Relaxed structures from a DFT study of one Hf atom on free-standing monolayer 1H-MoS2 with a vacancy of one Mo and all its six S neighbours

They can include metastable forms and reference structures, such as a clean host or a free molecule. Learned potentials proposed many of the starting structures, and made any amorphous part.

A slab (HfMo26S48), relaxed in r2SCAN+rVV10:
75
Lattice="14.2758 8.2421 0 -14.2758 8.2421 0 0 0 17" pbc="T T F"
S -4.748 4.537 6.818
S -1.537 4.483 6.81
S 1.537 4.47 6.816
S 4.741 4.526 6.815
S -7.945 4.587 6.848
S -9.651 7.318 6.82
S -6.375 7.324 6.843
S -3.165 7.312 6.838
S 0.001 7.321 6.832
S 3.162 7.306 6.839
S 6.36 7.325 6.837
S 9.625 7.33 6.81
S -7.977 10.075 6.819
S -4.747 10.091 6.84
S -1.551 10.113 6.815
S 1.561 10.11 6.818
S 4.745 10.1 6.842
S 7.971 10.084 6.817
S -6.34 12.821 6.833
S -3.102 12.918 6.818
S 3.11 12.941 6.821
S -2.931 1.692 6.865
S -11.354 9.909 6.902
S 0.017 13.121 6.908
Mo -1.304 2.615 8.331
Mo 1.286 2.613 8.345
Mo -4.685 2.704 8.328
Mo 11.359 8.063 8.33
Mo -9.586 10.941 8.333
Mo 0.007 11.069 8.333
Mo -1.621 14.067 8.349
Mo -3.161 5.436 8.364
Mo 3.16 5.429 8.367
Mo -9.55 5.513 8.4
Mo -6.343 5.477 8.395
Mo 0.001 5.456 8.375
Mo 6.338 5.475 8.385
Mo 9.55 5.512 8.376
Mo -11.369 8.029 8.374
Mo -4.761 8.241 8.386
Mo 1.575 8.248 8.387
Mo 4.757 8.243 8.385
Mo -7.999 8.26 8.375
Mo -1.574 8.255 8.385
Mo 7.987 8.26 8.364
Mo -6.357 10.995 8.387
Mo -3.122 11.032 8.367
Mo 3.121 11.037 8.374
Mo 6.36 10.995 8.394
Mo 1.638 14.075 8.376
Hf -14.273 8.242 9.303
S -1.544 4.415 9.888
S 1.539 4.417 9.894
S -4.715 4.504 9.91
S 4.718 4.503 9.909
S 7.948 4.589 9.933
S -6.382 7.338 9.928
S -3.163 7.292 9.922
S -0.001 7.305 9.933
S 3.164 7.288 9.923
S 6.378 7.334 9.922
S -9.681 7.374 9.916
S 9.68 7.371 9.887
S -8.009 10.078 9.909
S -4.73 10.099 9.924
S -1.541 10.144 9.909
S 1.543 10.136 9.909
S 4.729 10.099 9.927
S 8.016 10.072 9.909
S -3.056 12.942 9.895
S 3.048 12.938 9.916
S -7.944 4.585 9.95
S -2.153 1.243 10.137
S 2.094 1.233 10.185
S -0.021 14.066 10.19

A slab (HfMo26S48), relaxed in r2SCAN+rVV10:
75
Lattice="14.2758 8.2421 0 -14.2758 8.2421 0 0 0 17" pbc="T T F"
S -4.727 4.495 6.832
S -1.546 4.485 6.764
S 1.546 4.483 6.766
S 4.723 4.491 6.833
S -9.615 7.302 6.786
S -6.355 7.298 6.831
S -3.167 7.309 6.817
S -0.001 7.326 6.801
S 3.165 7.308 6.817
S 6.351 7.296 6.83
S 9.61 7.303 6.785
S -11.331 9.928 6.778
S 11.328 9.933 6.777
S -8.007 10.055 6.841
S -4.758 10.086 6.839
S -1.559 10.113 6.796
S 1.56 10.112 6.794
S 4.755 10.088 6.836
S 8.002 10.056 6.838
S -6.352 12.8 6.832
S 6.349 12.802 6.833
S -3.09 12.926 6.822
S 3.09 12.932 6.819
S 0.002 13.123 6.915
Mo -1.354 2.646 8.283
Mo 1.351 2.643 8.284
Mo -3.143 5.436 8.347
Mo 0 5.447 8.329
Mo 3.141 5.436 8.348
Mo -11.32 8.075 8.293
Mo 11.315 8.082 8.287
Mo 0.003 11.058 8.318
Mo 6.324 5.449 8.383
Mo -6.327 5.451 8.383
Mo -7.983 8.222 8.364
Mo -4.756 8.228 8.377
Mo 1.574 8.249 8.363
Mo 4.754 8.229 8.375
Mo 7.979 8.221 8.361
Mo -1.576 8.251 8.362
Mo -9.655 10.892 8.369
Mo 9.654 10.893 8.364
Mo -6.377 10.977 8.386
Mo -3.122 11.029 8.361
Mo 3.119 11.03 8.361
Mo 6.374 10.977 8.384
Mo -4.726 13.735 8.37
Mo 4.725 13.734 8.372
Mo -1.612 14.077 8.369
Mo 1.613 14.079 8.372
Hf 0.008 16.469 9.163
S 2.672 1.542 9.942
S -1.527 4.433 9.861
S 1.525 4.431 9.861
S -4.691 4.493 9.91
S 4.689 4.493 9.912
S -9.669 7.34 9.874
S -6.365 7.308 9.922
S -3.152 7.288 9.909
S -0.001 7.293 9.899
S 3.151 7.288 9.909
S 6.363 7.308 9.919
S 9.668 7.342 9.87
S 11.589 9.791 9.935
S -8.022 10.039 9.917
S 8.02 10.039 9.913
S -4.735 10.087 9.916
S -1.54 10.133 9.896
S 1.541 10.131 9.897
S 4.732 10.088 9.915
S -6.34 12.812 9.932
S 6.339 12.81 9.934
S -3.05 12.936 9.898
S 3.046 12.934 9.899
S -0.004 14.193 10.236

A slab (HfMo26S48), relaxed in r2SCAN+rVV10:
75
Lattice="14.2758 8.2421 0 -14.2758 8.2421 0 0 0 17" pbc="T T F"
S -1.55 4.402 6.94
S 1.548 4.402 6.94
S -4.72 4.48 6.945
S 4.717 4.48 6.945
S -0.001 7.249 6.946
S -9.523 7.267 6.908
S -6.314 7.275 6.939
S -3.145 7.259 6.941
S 3.143 7.259 6.941
S 6.312 7.275 6.939
S 9.522 7.268 6.909
S -11.277 9.893 6.93
S 11.275 9.894 6.93
S -7.956 10.021 6.947
S 7.954 10.021 6.947
S -1.55 10.084 6.935
S 1.547 10.084 6.935
S -6.364 12.775 6.935
S 6.362 12.775 6.935
S -3.079 12.916 6.935
S 3.078 12.915 6.934
S 0 14.604 6.885
S -4.718 10.064 6.954
S 4.716 10.064 6.954
Mo -1.467 2.592 8.486
Mo 1.464 2.592 8.486
Mo -6.313 5.43 8.491
Mo -3.141 5.403 8.489
Mo -0.001 5.373 8.488
Mo 3.138 5.403 8.489
Mo 6.311 5.43 8.492
Mo -11.103 8.033 8.489
Mo 11.102 8.035 8.489
Mo -7.909 8.194 8.491
Mo -4.724 8.199 8.491
Mo -1.573 8.204 8.491
Mo 1.571 8.204 8.491
Mo 4.722 8.199 8.492
Mo 7.907 8.194 8.491
Mo -9.588 10.884 8.491
Mo 9.585 10.884 8.491
Mo -6.351 10.953 8.492
Mo -3.103 11.003 8.492
Mo -0.002 10.96 8.493
Mo 3.102 11.004 8.492
Mo 6.349 10.952 8.492
Mo -4.775 13.705 8.492
Mo 4.774 13.705 8.492
Mo -1.82 14.224 8.493
Mo 1.819 14.222 8.492
Hf -0.001 16.455 8.512
S -1.548 4.399 10.035
S 1.546 4.399 10.036
S -4.717 4.48 10.037
S 4.715 4.48 10.037
S -0.001 7.246 10.034
S -6.314 7.275 10.044
S -3.144 7.257 10.04
S 3.142 7.257 10.04
S 6.312 7.275 10.044
S -11.284 9.89 10.05
S -7.957 10.021 10.036
S 7.955 10.021 10.036
S -4.718 10.063 10.03
S -1.55 10.082 10.049
S 1.547 10.082 10.049
S 4.716 10.063 10.03
S -6.364 12.775 10.049
S 6.362 12.775 10.049
S -3.081 12.915 10.048
S 3.08 12.915 10.049
S -9.525 7.269 10.072
S 9.523 7.27 10.072
S 11.282 9.891 10.05
S -0.001 14.591 10.115

A slab (HfMo26S48), relaxed in r2SCAN+rVV10:
75
Lattice="14.2758 8.2421 0 -14.2758 8.2421 0 0 0 17" pbc="T T F"
S -1.539 4.502 6.819
S 9.532 7.252 6.805
S 2.958 1.74 6.863
S -4.717 4.461 6.93
S 1.558 4.543 6.852
S 4.702 4.536 6.898
S -9.623 7.323 6.855
S -6.369 7.296 6.889
S -3.175 7.283 6.903
S 3.152 7.349 6.888
S 6.337 7.332 6.904
S -0.007 7.353 6.885
S 12.768 9.071 6.946
S -8.02 10.052 6.898
S -4.786 10.058 6.902
S -1.592 10.107 6.882
S 1.532 10.142 6.875
S 4.729 10.116 6.903
S 8.023 10.07 6.931
S -6.419 12.776 6.887
S 6.343 12.814 6.894
S -3.207 12.858 6.884
S 3.086 12.952 6.873
S -0.083 13.179 7.116
Mo -1.207 2.764 8.331
Mo 11.19 7.795 8.334
Mo 4.636 2.687 8.439
Mo 1.426 2.764 8.418
Mo -3.143 5.409 8.438
Mo -6.333 5.461 8.443
Mo 0.009 5.487 8.422
Mo 3.14 5.495 8.433
Mo 6.294 5.468 8.448
Mo -11.265 8.14 8.392
Mo -7.989 8.221 8.432
Mo -4.779 8.209 8.445
Mo -1.593 8.248 8.448
Mo 7.959 8.237 8.448
Mo 1.568 8.283 8.442
Mo 4.737 8.263 8.445
Mo -6.411 10.957 8.448
Mo -3.183 10.988 8.447
Mo 6.356 10.99 8.444
Mo -0.034 11.07 8.392
Mo 3.103 11.066 8.434
Mo -4.838 13.683 8.45
Mo 4.725 13.754 8.435
Mo 9.598 10.912 8.515
Mo 1.701 14.084 8.472
Mo -1.903 13.969 8.551
Hf -14.217 8.234 8.812
S 11.503 9.788 9.757
S 2.885 1.681 9.998
S -4.726 4.5 10.008
S -1.508 4.463 9.984
S 1.547 4.525 9.992
S 4.687 4.531 9.988
S 7.852 4.536 10.013
S -9.653 7.342 9.962
S -6.381 7.3 9.993
S -3.171 7.274 9.983
S -0.004 7.331 9.987
S 3.148 7.34 9.994
S 6.337 7.328 9.99
S 9.579 7.281 10.003
S -8.029 10.039 9.988
S -4.784 10.049 9.994
S -1.565 10.13 9.973
S 4.718 10.119 9.983
S 7.973 10.053 10.012
S 1.518 10.169 9.968
S 6.334 12.821 9.99
S 3.077 12.948 9.999
S -3.235 12.836 10.066
S -0.078 14.443 10.195

A slab (HfMo26S48), relaxed in r2SCAN+rVV10:
75
Lattice="14.2758 8.2421 0 -14.2758 8.2421 0 0 0 17" pbc="T T F"
S -4.731 4.546 6.822
S -1.524 4.48 6.836
S 1.52 4.485 6.832
S 4.729 4.547 6.825
S -7.927 4.589 6.833
S 7.926 4.59 6.84
S -9.643 7.347 6.818
S -6.368 7.337 6.846
S 6.368 7.335 6.847
S 9.648 7.345 6.824
S -7.992 10.094 6.822
S -4.761 10.097 6.843
S 4.759 10.094 6.839
S 7.989 10.091 6.818
S -3.135 12.917 6.798
S 3.129 12.911 6.793
S -0.006 13.09 6.792
S -2.91 1.681 6.906
S 2.914 1.689 6.901
S -3.154 7.327 6.857
S -0.002 7.34 6.859
S 3.151 7.326 6.856
S -1.55 10.148 6.858
S 1.545 10.147 6.855
Mo -4.681 2.718 8.339
Mo 4.675 2.72 8.344
Mo -1.624 14.002 8.311
Mo 1.615 13.996 8.302
Mo -1.285 2.612 8.367
Mo 1.285 2.617 8.362
Mo -3.156 5.444 8.382
Mo 3.152 5.444 8.383
Mo -9.546 5.526 8.37
Mo -6.339 5.487 8.39
Mo -0.002 5.473 8.404
Mo 6.336 5.488 8.395
Mo 9.542 5.527 8.379
Mo -11.371 8.047 8.361
Mo 11.378 8.042 8.372
Mo -8.002 8.27 8.372
Mo -4.765 8.254 8.396
Mo -1.571 8.28 8.408
Mo 1.567 8.28 8.406
Mo 4.762 8.254 8.394
Mo 8 8.271 8.373
Mo -6.372 11.002 8.394
Mo -3.153 11.047 8.378
Mo 3.151 11.044 8.372
Mo 6.369 11.001 8.389
Mo -0.002 11.16 8.387
Hf -0.002 0.048 9.225
S -1.546 4.422 9.914
S 1.541 4.422 9.913
S -4.719 4.518 9.918
S 4.715 4.52 9.921
S -7.947 4.598 9.934
S 7.942 4.598 9.941
S -6.388 7.344 9.928
S -3.166 7.309 9.938
S 3.162 7.31 9.937
S 6.385 7.346 9.93
S -9.686 7.371 9.903
S 9.684 7.376 9.909
S -8.025 10.083 9.917
S -4.751 10.108 9.936
S 4.748 10.109 9.932
S 8.021 10.086 9.915
S -1.56 10.175 9.934
S 1.558 10.176 9.933
S -3.082 12.947 9.891
S 3.08 12.946 9.883
S 0.001 13.361 9.949
S -0.001 7.333 9.961
S -2.067 1.201 10.208
S 2.092 1.209 10.188
